Relaxed structures from a DFT study of Mg on Ga's site at the extrinsic stacking fault on (111) in GaAs (F-43m)

They can include metastable forms, forms that only their symmetry keeps from distorting, and reference structures, such as a clean host or a free molecule. Many lattices were held, and may come from another functional. Learned potentials proposed many of the starting structures, and made any amorphous part.

A periodic cell with the fault and a point defect at one site (84 As, 83 Ga and 1 Mg atoms, charge -1), relaxed in r2SCAN:
168
Lattice="12.0318 -6.9465 0 0 13.8931 0 0 0 22.9622" pbc="T T T"
As 10.023 -3.471 2.431
As 0.001 0.001 2.436
As 4.011 0.004 2.442
As 8.02 0 2.436
As 12.028 0.001 2.431
As 2.009 3.471 2.441
As 6.012 3.471 2.441
As 10.029 3.475 2.431
As 4.011 6.944 2.436
As 8.025 6.947 2.432
As 2.006 10.416 2.431
As 6.015 10.415 2.431
Ga 8.021 -4.632 3.256
Ga 12.028 -4.627 3.254
Ga 6.014 -1.164 3.254
Ga 10.025 -1.157 3.258
Ga 4.011 2.315 3.292
Ga 8.026 2.32 3.254
Ga 2 5.79 3.253
Ga 6.022 5.79 3.254
Ga 10.028 5.789 3.259
Ga 0 9.262 3.255
Ga 4.011 9.259 3.259
Ga 2.007 12.729 3.254
As 8.022 -4.632 5.707
As 12.025 -4.628 5.699
As 6.017 -1.167 5.7
As 10.027 -1.159 5.711
As 4.01 2.314 5.741
As 8.029 2.318 5.699
As 1.999 5.792 5.699
As 6.023 5.792 5.699
As 10.027 5.787 5.712
As 0.001 9.261 5.706
As 4.012 9.262 5.712
As 2.006 12.727 5.699
Ga 10.026 -5.789 6.537
Ga 4.011 -2.315 6.542
Ga 8.022 -2.318 6.538
Ga 1.979 1.142 6.544
Ga 6.043 1.142 6.543
Ga 10.029 1.158 6.537
Ga 0.002 4.63 6.541
Ga 8.021 4.629 6.542
Ga 4.011 4.661 6.543
Ga 2.005 8.104 6.537
Ga 6.019 8.103 6.538
Ga 0.002 11.575 6.537
As 4.01 -2.3 9.01
As 8.042 -2.336 9.005
As 1.932 1.115 8.974
As 6.09 1.113 8.973
As 10.053 1.149 9.004
As 0.015 4.621 9.009
As 8.007 4.621 9.01
As 12.013 4.611 9.004
As 4.01 4.713 8.973
As 2 8.13 9.004
As 6.023 8.128 9.005
As 10.001 8.095 9.005
Ga 12.018 -4.662 9.804
Ga 6.048 -1.157 9.805
Ga 10.041 -1.167 9.814
Mg 4.012 2.313 9.799
Ga 8.035 2.284 9.805
Ga 2.024 5.814 9.804
Ga 5.996 5.813 9.805
Ga 10.013 5.779 9.815
Ga 0.001 9.261 9.822
Ga 4.011 9.277 9.815
Ga 8.021 9.26 9.823
Ga 1.973 12.738 9.804
As 8.022 -4.633 12.279
As 2.013 -1.151 12.271
As 6.01 -1.151 12.271
As 10.031 -1.16 12.274
As 0.011 2.317 12.271
As 4.011 2.315 12.34
As 8.012 2.316 12.271
As 2.009 5.779 12.271
As 6.014 5.778 12.271
As 10.025 5.786 12.275
As 0.001 9.261 12.278
As 4.012 9.264 12.275
Ga 6.017 -3.464 13.092
Ga 10.035 -3.48 13.091
Ga 0.004 0.001 13.091
Ga 4.011 0.022 13.125
Ga 8.019 0 13.09
Ga 2.026 3.461 13.124
Ga 5.997 3.46 13.125
Ga 10.018 3.466 13.09
Ga 0.01 6.941 13.091
Ga 4.011 6.942 13.09
Ga 8.013 6.94 13.091
Ga 2.006 10.429 13.091
As 6.018 -3.473 15.569
As 10.028 -3.474 15.568
As 0.002 0 15.569
As 4.012 -0.014 15.595
As 8.022 0 15.569
As 1.995 3.479 15.594
As 6.028 3.479 15.595
As 10.027 3.472 15.567
As 0.002 6.947 15.567
As 4.012 6.946 15.569
As 8.022 6.945 15.568
As 2.007 10.42 15.568
Ga 8.023 -4.632 16.386
Ga 12.029 -4.633 16.399
Ga 6.021 -1.161 16.399
Ga 10.028 -1.158 16.386
Ga 4.012 2.315 16.387
Ga 8.027 2.314 16.399
Ga 2.006 5.793 16.398
Ga 6.019 5.793 16.399
Ga 10.029 5.788 16.387
Ga 0.002 9.262 16.385
Ga 4.012 9.261 16.387
Ga 2.003 12.732 16.399
As 8.022 -4.631 18.845
As 10.029 -1.159 18.845
As 4.011 2.315 18.848
As 10.026 5.787 18.846
As 0.001 9.262 18.844
As 4.011 9.264 18.846
As 12.03 -4.634 18.854
As 6.02 -1.159 18.855
As 8.024 2.312 18.854
As 2.007 5.792 18.853
As 6.016 5.792 18.855
As 2.002 12.734 18.855
Ga 4.011 -2.315 19.668
Ga 8.025 -2.317 19.668
Ga 2.007 1.158 19.669
Ga 6.016 1.158 19.669
Ga 10.03 1.156 19.667
Ga 0.002 4.63 19.667
Ga 4.011 4.63 19.669
Ga 8.022 4.63 19.667
Ga 12.03 4.629 19.668
Ga 2.007 8.107 19.667
Ga 6.016 8.107 19.668
Ga 10.025 8.102 19.667
As 10.026 -5.789 22.122
As 4.011 -2.314 22.124
As 8.021 -2.316 22.123
As 2.006 1.158 22.126
As 6.016 1.158 22.126
As 10.026 1.158 22.122
As 0.001 4.63 22.123
As 4.01 4.631 22.125
As 8.02 4.63 22.124
As 2.005 8.105 22.122
As 6.016 8.104 22.123
As 0 11.578 22.122
Ga 6.016 -3.475 22.942
Ga 10.026 -3.472 22.942
Ga 0 0 22.945
Ga 8.022 0 22.945
Ga 6.015 3.473 22.949
Ga 10.028 3.474 22.942
Ga -0.001 6.947 22.941
Ga 4.01 6.947 22.945
Ga 8.023 6.947 22.942
Ga 2.006 10.419 22.942
Ga 4.011 0.002 22.951
Ga 2.007 3.473 22.95

A periodic cell with the fault and a point defect at one site (84 As, 83 Ga and 1 Mg atoms, charge -1), relaxed in r2SCAN:
168
Lattice="12.0318 -6.9465 0 0 13.8931 0 0 0 22.9622" pbc="T T T"
As 6.019 -3.476 2.438
As 10.027 -3.474 2.439
As 0 -0.001 2.439
As 4.01 -0.001 2.439
As 8.021 -0.001 2.425
As 2.005 3.472 2.439
As 6.012 3.471 2.438
As 10.027 3.473 2.439
As 0 6.95 2.438
As 4.01 6.946 2.425
As 8.021 6.946 2.439
As 2.005 10.419 2.439
Ga 8.023 -4.633 3.262
Ga 2.005 -1.158 3.263
Ga 6.02 -1.157 3.252
Ga 10.024 -1.156 3.252
Ga 0 2.315 3.263
Ga 4.009 2.314 3.262
Ga 8.021 2.312 3.252
Ga 2.008 5.791 3.252
Ga 6.013 5.789 3.252
Ga 10.027 5.789 3.263
Ga 0 9.263 3.262
Ga 4.012 9.258 3.252
As 8.024 -4.634 5.713
As 2.006 -1.159 5.715
As 6.022 -1.158 5.703
As 10.023 -1.153 5.703
As 0 2.316 5.716
As 4.007 2.312 5.714
As 8.019 2.308 5.703
As 2.009 5.793 5.703
As 6.009 5.788 5.703
As 10.025 5.787 5.715
As 0 9.265 5.714
As 4.013 9.255 5.703
Ga 4.021 -2.322 6.523
Ga 8.024 -2.317 6.539
Ga 6.014 1.155 6.539
Ga 10.026 1.16 6.539
Ga 0 4.642 6.523
Ga 4.008 4.629 6.539
Ga 8.011 4.624 6.523
Ga 2.006 8.106 6.54
Ga 6.019 8.101 6.539
Ga 10.027 -5.79 6.552
Ga 2.005 1.156 6.552
Ga 0 11.578 6.552
As 4.027 -2.326 8.979
As 8.028 -2.319 9.005
As 1.994 1.152 9.015
As 6.009 1.153 9.005
As 10.026 1.165 9.005
As 0 4.649 8.979
As 4.003 4.626 9.005
As 8.003 4.62 8.979
As 12.03 4.64 9.014
As 2.006 8.111 9.006
As 6.022 8.099 9.005
As 10.034 8.097 9.014
Ga 12.03 -4.597 9.836
Ga 6.02 -1.165 9.824
Ga 10.03 -1.151 9.824
Ga 3.999 2.308 9.834
Ga 8.013 2.313 9.824
Ga 2.002 5.795 9.824
Ga 6.01 5.781 9.824
Ga 9.995 5.769 9.836
Ga 0 9.272 9.835
Ga 4.018 9.26 9.824
Ga 8.03 9.255 9.834
Ga 2.034 12.716 9.835
As 8.035 -4.64 12.286
As 2.068 -1.195 12.252
As 6.041 -1.167 12.276
As 10.023 -1.133 12.276
As 3.996 2.306 12.286
As 8.001 2.298 12.276
As 0 2.385 12.253
As 2.011 5.813 12.276
As 5.992 5.778 12.276
As 9.965 5.753 12.253
As 4.031 9.245 12.276
As 0 9.278 12.287
Ga 6.029 -3.481 13.092
Ga 10.048 -3.449 13.079
Mg 0.002 -0.003 13.115
Ga 4.022 -0.032 13.08
Ga 8.022 -0.001 13.097
Ga 1.983 3.497 13.079
Ga 6.002 3.464 13.093
Ga 9.993 3.478 13.079
Ga 4.011 6.946 13.097
Ga 8.01 6.914 13.079
Ga 0.001 6.961 13.092
Ga 2.038 10.424 13.08
As 6.018 -3.474 15.567
As 10.037 -3.476 15.563
As 4.001 -0.009 15.564
As 8.021 -0.001 15.572
As 1.994 3.468 15.563
As 6.015 3.471 15.568
As 10.024 3.483 15.563
As 0.001 6.947 15.567
As 4.011 6.945 15.571
As 8.029 6.937 15.563
As 2.009 10.429 15.564
As 0 0 15.662
Ga 8.028 -4.635 16.372
Ga 6.009 -1.156 16.383
Ga 10.029 -1.165 16.383
Ga -0.001 2.299 16.422
Ga 4.005 2.311 16.373
Ga 8.028 2.319 16.383
Ga 2.005 5.78 16.383
Ga 6.023 5.79 16.383
Ga 10.041 5.796 16.421
Ga 0.001 9.269 16.373
Ga 4.006 9.266 16.383
Ga 1.991 12.742 16.422
As 8.025 -4.634 18.836
As 6.017 -1.162 18.845
As 10.029 -1.156 18.845
As 4.007 2.312 18.838
As 8.018 2.315 18.845
As 2.003 5.791 18.845
As 6.015 5.785 18.845
As 0 9.265 18.837
As 4.014 9.263 18.845
As 2.02 -1.168 18.876
As 0 2.332 18.876
As 10.011 5.779 18.875
Ga 10.027 -5.79 19.668
Ga 4.02 -2.321 19.681
Ga 8.025 -2.318 19.657
Ga 2.005 1.157 19.669
Ga 6.013 1.155 19.657
Ga 10.027 1.161 19.657
Ga 0.001 4.641 19.681
Ga 4.008 4.628 19.657
Ga 8.012 4.625 19.681
Ga 2.005 8.108 19.657
Ga 6.02 8.102 19.657
Ga 0 11.578 19.668
As 10.025 -5.789 22.127
As 4.017 -2.32 22.136
As 8.023 -2.318 22.117
As 2.007 1.158 22.128
As 6.014 1.156 22.117
As 10.028 1.16 22.118
As 0 4.637 22.136
As 4.009 4.629 22.117
As 8.015 4.627 22.135
As 2.005 8.106 22.117
As 6.018 8.103 22.117
As 0 11.575 22.127
Ga 6.022 -3.477 22.946
Ga 10.027 -3.473 22.946
Ga 0 -0.001 22.945
Ga 4.012 0 22.945
Ga 8.022 -0.001 22.932
Ga 2.006 3.474 22.946
Ga 6.01 3.469 22.945
Ga 10.026 3.472 22.946
Ga 4.011 6.946 22.932
Ga 8.02 6.946 22.945
Ga 0.001 6.953 22.946
Ga 2.006 10.419 22.946

A periodic cell with the fault and a point defect at one site (84 As, 83 Ga and 1 Mg atoms, charge -1), relaxed in r2SCAN:
168
Lattice="12.0318 -6.9465 0 0 13.8931 0 0 0 22.9622" pbc="T T T"
As 6.011 -3.47 2.437
As 10.011 -3.464 2.411
As 0.009 0.005 2.443
As 4.002 0.004 2.445
As 8.015 0.003 2.438
As 2.006 3.463 2.445
As 6.033 3.482 2.41
As 10.034 3.477 2.437
As 0.001 6.939 2.437
As 4.012 6.939 2.438
As 8.029 6.95 2.438
As 2.006 10.401 2.411
Ga 8.018 -4.625 3.254
Ga 12.003 -4.614 3.264
Ga 6.007 -1.152 3.265
Ga 10.02 -1.157 3.254
Ga 4.042 2.333 3.263
Ga 8.027 2.322 3.254
Ga 2.007 5.777 3.264
Ga 6.025 5.789 3.254
Ga 10.038 5.794 3.265
Ga 0.005 9.255 3.254
Ga 4.009 9.255 3.254
Ga 2.006 12.701 3.264
As 11.971 -4.596 5.683
As 6.002 -1.149 5.719
As 10.008 -1.141 5.708
As 8.047 2.324 5.708
As 12.029 2.289 5.708
As 4.073 2.351 5.682
As 2.006 5.771 5.718
As 6.037 5.805 5.708
As 10.042 5.797 5.719
As 4.016 9.236 5.708
As 7.997 9.271 5.709
As 2.006 12.664 5.683
Ga 10.016 -5.756 6.511
Ga 8.008 -2.307 6.525
Ga 12 -2.323 6.511
Mg 2.007 1.157 6.546
Ga 6.028 1.19 6.511
Ga 10.027 1.158 6.53
Ga 4.045 4.625 6.511
Ga 8.036 4.639 6.525
Ga 2.007 8.088 6.525
Ga 6.017 8.104 6.53
Ga 0.023 11.551 6.511
Ga 3.989 11.552 6.511
As 10.035 -5.782 8.995
As 8.021 -2.316 9
As 12.03 -2.327 8.995
As 6.008 1.164 8.995
As 10.027 1.157 9.004
As 4.013 4.62 8.995
As 8.022 4.631 9
As 2.006 8.103 9
As 6.016 8.104 9.004
As 0.011 11.58 8.996
As 4 11.581 8.995
As 2.006 1.158 9.092
Ga 8.028 -4.635 9.816
Ga 6.01 -1.155 9.806
Ga 10.033 -1.163 9.815
Ga 8.014 2.311 9.815
Ga 2.005 5.782 9.807
Ga 6.01 5.784 9.815
Ga 10.032 5.791 9.806
Ga 0.001 9.269 9.815
Ga 4.01 9.269 9.815
Ga 2.005 -1.142 9.852
Ga 0.014 2.307 9.852
Ga 3.997 2.307 9.851
As 8.021 -4.629 12.275
As 12.017 -4.623 12.303
As 6.014 -1.157 12.269
As 10.025 -1.16 12.275
As 4.026 2.323 12.303
As 8.021 2.317 12.275
As 2.006 5.785 12.269
As 6.018 5.787 12.275
As 10.029 5.79 12.269
As 0.002 9.26 12.275
As 4.008 9.261 12.275
As 2.005 12.718 12.303
Ga 6.014 -3.473 13.095
Ga 10.018 -3.47 13.117
Ga 0.001 0 13.102
Ga 4.009 0 13.102
Ga 8.02 0 13.094
Ga 2.005 3.471 13.102
Ga 6.024 3.477 13.116
Ga 10.028 3.473 13.094
Ga 0 6.944 13.094
Ga 4.01 6.944 13.094
Ga 8.022 6.947 13.094
Ga 2.005 10.41 13.117
As 6.015 -3.474 15.569
As 10.022 -3.471 15.585
As 0 -0.001 15.574
As 4.012 -0.001 15.574
As 8.022 0.001 15.569
As 2.006 3.473 15.574
As 6.022 3.476 15.584
As 10.028 3.473 15.568
As 0 6.945 15.568
As 4.011 6.946 15.569
As 8.022 6.947 15.568
As 2.006 10.414 15.585
Ga 2.006 -1.158 16.395
Ga 6.017 -1.158 16.391
Ga 10.026 -1.154 16.396
Ga 0.001 2.315 16.395
Ga 4.012 2.315 16.395
Ga 8.026 2.315 16.396
Ga 12.03 2.312 16.396
Ga 2.006 5.788 16.39
Ga 6.018 5.792 16.396
Ga 10.028 5.789 16.39
Ga 4.014 9.259 16.396
Ga 8.018 9.261 16.396
As 2.006 -1.157 18.85
As 6.015 -1.158 18.844
As 0.001 2.315 18.85
As 4.011 2.315 18.85
As 2.005 5.787 18.843
As 10.028 5.789 18.843
As 10.027 -1.156 18.851
As 8.023 2.314 18.851
As 12.03 2.314 18.85
As 6.016 5.79 18.851
As 4.013 9.261 18.851
As 8.019 9.261 18.851
Ga 10.027 -5.79 19.668
Ga 4.011 -2.315 19.669
Ga 8.018 -2.314 19.664
Ga 2.006 1.158 19.674
Ga 6.016 1.156 19.669
Ga 10.027 1.158 19.676
Ga 0.002 4.63 19.669
Ga 4.01 4.631 19.668
Ga 8.026 4.633 19.663
Ga 2.006 8.1 19.664
Ga 6.016 8.104 19.676
Ga 0 11.578 19.668
As 10.029 -5.788 22.121
As 4.009 -2.314 22.122
As 8.013 -2.311 22.114
As 2.006 1.157 22.128
As 6.014 1.157 22.121
As 10.027 1.158 22.129
As 0.001 4.628 22.122
As 4.01 4.629 22.121
As 8.031 4.636 22.114
As 2.006 8.094 22.114
As 6.017 8.104 22.129
As 0.002 11.579 22.121
Ga 6.013 -3.471 22.946
Ga 10.017 -3.468 22.93
Ga 8.018 0.002 22.947
Ga 6.027 3.479 22.929
Ga 10.031 3.475 22.947
Ga 0.001 6.942 22.946
Ga 4.012 6.942 22.947
Ga 8.026 6.948 22.947
Ga 2.006 10.407 22.93
Ga 0.002 0 22.956
Ga 4.01 0 22.958
Ga 2.006 3.472 22.958

A periodic cell with the fault and a point defect at one site (84 As, 83 Ga and 1 Mg atoms, charge -1), relaxed in r2SCAN:
168
Lattice="12.0318 -6.9465 0 0 13.8931 0 0 0 22.9622" pbc="T T T"
As 6.019 -3.472 2.432
As 10.03 -3.476 2.433
As 4.013 -0.002 2.439
As 8.03 -0.005 2.447
As 2.006 3.473 2.439
As 6.019 3.473 2.439
As 10.027 3.471 2.433
As 0.004 6.945 2.432
As 8.021 6.945 2.433
As 12.028 6.942 2.447
As 4.013 6.953 2.446
As 2.007 10.421 2.432
Ga 8.024 -4.632 3.25
Ga 0.003 9.261 3.249
Ga 2.007 -1.158 3.258
Ga 6.019 -1.158 3.258
Ga 10.035 -1.162 3.257
Ga 0.002 2.314 3.258
Ga 4.013 2.315 3.256
Ga 8.024 2.314 3.258
Ga 2.009 5.789 3.257
Ga 6.018 5.788 3.258
Ga 10.023 5.784 3.257
Ga 4.013 9.268 3.256
As 8.023 -4.632 5.705
As 2.007 -1.158 5.713
As 6.019 -1.159 5.713
As 10.033 -1.161 5.71
As 0.002 2.314 5.713
As 4.013 2.314 5.711
As 8.024 2.314 5.713
As 2.008 5.789 5.713
As 6.017 5.788 5.713
As 10.025 5.786 5.71
As 0.002 9.261 5.705
As 4.013 9.266 5.709
Ga 4.013 -2.315 6.541
Ga 8.027 -2.317 6.534
Ga 2.009 1.158 6.542
Ga 6.017 1.157 6.542
Ga 10.031 1.155 6.534
Ga 0.004 4.629 6.541
Ga 4.013 4.629 6.542
Ga 8.022 4.629 6.541
Ga 2.009 8.107 6.533
Ga 6.018 8.106 6.533
Ga 10.027 8.102 6.533
Ga 0 11.576 6.533
As 4.012 -2.314 9.006
As 8.027 -2.318 8.999
As 2.01 1.159 9.01
As 6.013 1.159 9.009
As 10.031 1.154 8.999
As 0.003 4.629 9.006
As 4.012 4.626 9.009
As 8.02 4.629 9.006
As 12.028 4.629 8.999
As 2.008 8.109 8.998
As 6.016 8.109 8.998
As 10.024 8.1 8.999
Ga 8.022 -4.632 9.825
Ga 12.028 -4.636 9.824
Ga 6.023 -1.16 9.824
Ga 10.029 -1.16 9.829
Ga 8.027 2.309 9.824
Ga 2.008 5.794 9.823
Ga 6.014 5.795 9.823
Ga 10.024 5.786 9.829
Ga 0.001 9.261 9.825
Ga 4.012 9.264 9.828
Ga 1.999 12.733 9.824
Ga 4.011 2.314 9.862
As 8.022 -4.632 12.273
As 12.024 -4.636 12.268
As 6.023 -1.163 12.267
As 10.027 -1.158 12.279
As 4.01 2.315 12.31
As 8.029 2.311 12.267
As 2.005 5.797 12.267
As 6.017 5.797 12.266
As 10.026 5.788 12.279
As 0 9.262 12.273
As 4.012 9.262 12.279
As 1.998 12.73 12.267
Ga 6.019 -3.475 13.104
Ga 10.024 -3.475 13.104
Ga 0 -0.001 13.108
Ga 4.01 -0.032 13.109
Ga 8.02 0 13.108
Ga 1.978 3.488 13.11
Ga 6.042 3.488 13.108
Ga 10.028 3.471 13.104
Ga 0.001 6.949 13.104
Ga 4.011 6.946 13.108
Ga 8.021 6.948 13.104
Ga 2.004 10.418 13.104
As 4.011 -0.085 15.539
As 1.934 3.514 15.54
As 6.09 3.515 15.538
As 10.002 -3.465 15.572
As 0.015 0.007 15.575
As 8.007 0.009 15.575
As 12.014 0.018 15.571
As 10.054 3.479 15.572
As 4.012 6.93 15.574
As 8.042 6.965 15.572
As 2.001 10.393 15.572
As 6.026 10.394 15.571
Ga 8.024 -4.632 16.391
Ga 12.02 -4.602 16.371
Ga 5.998 -1.184 16.371
Ga 10.013 -1.149 16.381
Mg 4.013 2.314 16.372
Ga 8.035 2.346 16.371
Ga 1.976 5.785 16.372
Ga 6.049 5.786 16.371
Ga 10.042 5.795 16.382
Ga 4.014 9.247 16.381
Ga 0.003 9.261 16.391
Ga 2.024 12.709 16.371
As 2.008 -1.15 18.84
As 10.028 -1.158 18.843
As 6.015 -1.149 18.84
As 0.009 2.311 18.84
As 8.013 2.312 18.84
As 2.013 5.783 18.84
As 6.011 5.782 18.84
As 10.029 5.788 18.843
As 4.012 9.261 18.843
As 8.023 -4.63 18.85
As 4.011 2.315 18.918
As 0.001 9.26 18.85
Ga 10.036 -5.786 19.657
Ga 4.012 -2.311 19.652
Ga 8.015 -2.309 19.656
Ga 2.024 1.168 19.689
Ga 5.999 1.168 19.69
Ga 10.018 1.161 19.656
Ga 0.006 4.627 19.652
Ga 4.012 4.61 19.689
Ga 8.019 4.628 19.653
Ga 2.009 8.095 19.656
Ga 6.017 8.094 19.655
Ga 0.009 11.582 19.656
As 4.012 -2.314 22.116
As 8.027 -2.315 22.12
As 1.992 1.148 22.145
As 6.032 1.148 22.145
As 10.03 1.153 22.12
As 0.004 4.629 22.116
As 4.012 4.647 22.144
As 8.021 4.629 22.117
As 12.03 4.63 22.12
As 2.01 8.106 22.12
As 6.017 8.106 22.119
As 10.027 8.1 22.12
Ga 6.019 -3.47 22.933
Ga 10.031 -3.476 22.935
Ga 4.012 0.001 22.942
Ga 2.009 3.472 22.942
Ga 6.016 3.472 22.942
Ga 10.026 3.47 22.935
Ga 0.006 6.944 22.934
Ga 8.02 6.944 22.935
Ga 2.007 10.422 22.935
Ga 8.031 -0.005 22.955
Ga 12.026 6.94 22.954
Ga 4.014 6.955 22.954

A periodic cell with the fault and a point defect at one site (84 As, 83 Ga and 1 Mg atoms, charge -1), relaxed in r2SCAN:
168
Lattice="12.0318 -6.9465 0 0 13.8931 0 0 0 22.9622" pbc="T T T"
Ga 0.017 0.008 0.007
Ga 3.997 0.008 0.006
Ga 2.007 3.456 0.006
As 6.018 -3.473 2.432
As 10.029 -3.475 2.429
As 8.022 -0.002 2.432
As 6.016 3.472 2.429
As 10.026 3.473 2.433
As 0.003 6.946 2.432
As 4.01 6.947 2.433
As 8.022 6.944 2.433
As 2.006 10.421 2.429
As 4.027 -0.009 2.461
As 2.007 3.489 2.461
As 12.018 6.937 2.462
Ga 8.024 -4.632 3.247
Ga 10.029 -1.16 3.247
Ga 8.021 2.314 3.247
Ga 6.016 5.788 3.247
Ga 0.001 9.263 3.247
Ga 4.011 9.264 3.247
Ga 2.007 -1.158 3.256
Ga 6.026 -1.163 3.268
Ga 0.002 2.315 3.256
Ga 4.012 2.315 3.256
Ga 2.007 5.798 3.267
Ga 10.019 5.783 3.267
As 8.024 -4.632 5.706
As 6.022 -1.161 5.722
As 10.029 -1.16 5.706
As 0 2.315 5.714
As 4.013 2.316 5.715
As 8.02 2.315 5.706
As 2.006 5.794 5.721
As 6.016 5.787 5.706
As 10.022 5.785 5.721
As 0.002 9.263 5.706
As 4.011 9.263 5.706
As 2.006 12.733 5.715
Ga 10.027 -5.79 6.538
Ga 4.013 -2.317 6.538
Ga 8.027 -2.318 6.539
Ga 2.007 1.157 6.538
Ga 6.018 1.157 6.538
Ga 10.027 1.157 6.526
Ga 0.001 4.631 6.538
Ga 4.012 4.632 6.538
Ga 8.018 4.628 6.539
Ga 2.007 8.109 6.539
Ga 6.017 8.104 6.526
Ga 0.001 11.576 6.538
As 10.028 -5.789 9.007
As 4.011 -2.316 9.007
As 8.023 -2.317 9.007
As 2.006 1.157 9.008
As 6.016 1.157 9.008
As 10.027 1.157 8.994
As 0.001 4.63 9.007
As 4.012 4.629 9.008
As 8.02 4.629 9.007
As 2.006 8.104 9.007
As 6.017 8.104 8.994
As 0.001 11.577 9.007
Ga 2.006 -1.158 9.834
Ga 6.017 -1.159 9.829
Ga 10.027 -1.156 9.824
Ga 0.002 2.314 9.834
Ga 4.01 2.314 9.835
Ga 8.024 2.312 9.824
Ga 12.029 2.313 9.824
Ga 2.006 5.788 9.829
Ga 6.016 5.791 9.824
Ga 10.027 5.787 9.828
Ga 4.014 9.259 9.824
Ga 8.019 9.259 9.824
As 2.007 -1.16 12.284
As 6.015 -1.157 12.279
As 10.026 -1.153 12.272
As 0.001 2.315 12.284
As 4.013 2.315 12.284
As 8.028 2.313 12.272
As 12.029 2.31 12.272
As 2.007 5.786 12.279
As 6.019 5.794 12.272
As 10.03 5.789 12.279
As 4.016 9.257 12.272
As 8.017 9.26 12.272
Ga 6.015 -3.473 13.106
Ga 10.018 -3.469 13.091
Ga 0.001 -0.001 13.118
Ga 4.011 -0.001 13.119
Ga 8.02 0 13.107
Ga 2.006 3.473 13.119
Ga 6.027 3.478 13.091
Ga 10.03 3.473 13.106
Ga 0.001 6.943 13.106
Ga 4.012 6.943 13.107
Ga 8.025 6.947 13.106
Ga 2.006 10.408 13.091
As 10.01 -3.464 15.546
As 6.035 3.482 15.547
As 2.007 10.399 15.547
As 6.01 -3.471 15.572
As 0.011 0.005 15.58
As 4.003 0.004 15.582
As 8.016 0.004 15.573
As 2.006 3.462 15.582
As 10.035 3.476 15.572
As 0.001 6.938 15.572
As 4.013 6.938 15.573
As 8.029 6.951 15.572
Ga 8.018 -4.624 16.392
Ga 12.001 -4.613 16.403
Ga 6.008 -1.153 16.401
Ga 10.02 -1.157 16.393
Ga 4.043 2.333 16.402
Ga 8.028 2.322 16.393
Ga 2.007 5.777 16.401
Ga 6.026 5.789 16.393
Ga 10.038 5.794 16.4
Ga 0.005 9.253 16.393
Ga 4.009 9.254 16.393
Ga 2.006 12.698 16.403
As 11.971 -4.596 18.822
As 10.008 -1.142 18.847
As 8.047 2.324 18.847
As 12.03 2.289 18.847
As 4.074 2.351 18.821
As 6.037 5.804 18.847
As 4.016 9.236 18.847
As 7.998 9.271 18.847
As 2.006 12.662 18.822
As 6.002 -1.149 18.855
As 2.007 5.77 18.854
As 10.043 5.797 18.853
Ga 10.016 -5.76 19.643
Ga 12.002 -2.322 19.644
Ga 6.029 1.188 19.644
Ga 4.044 4.625 19.644
Ga 0.021 11.552 19.644
Ga 3.991 11.552 19.644
Ga 8.008 -2.308 19.657
Mg 2.007 1.157 19.67
Ga 10.028 1.157 19.661
Ga 8.038 4.639 19.657
Ga 2.007 8.086 19.657
Ga 6.017 8.103 19.661
As 10.037 -5.793 22.114
As 4.01 -2.307 22.114
As 8.02 -2.315 22.119
As 6.008 1.155 22.115
As 10.027 1.157 22.122
As 0.008 4.624 22.114
As 4.005 4.624 22.114
As 8.025 4.632 22.118
As 2.007 8.101 22.119
As 6.017 8.103 22.122
As 0.003 11.586 22.115
As 2.007 1.158 22.208
Ga 6.009 -3.469 22.931
Ga 10.032 -3.476 22.927
Ga 8.014 0.004 22.931
Ga 6.014 3.472 22.927
Ga 10.036 3.477 22.932
Ga 0.001 6.937 22.931
Ga 4.012 6.937 22.932
Ga 8.031 6.951 22.932
Ga 2.007 10.424 22.928
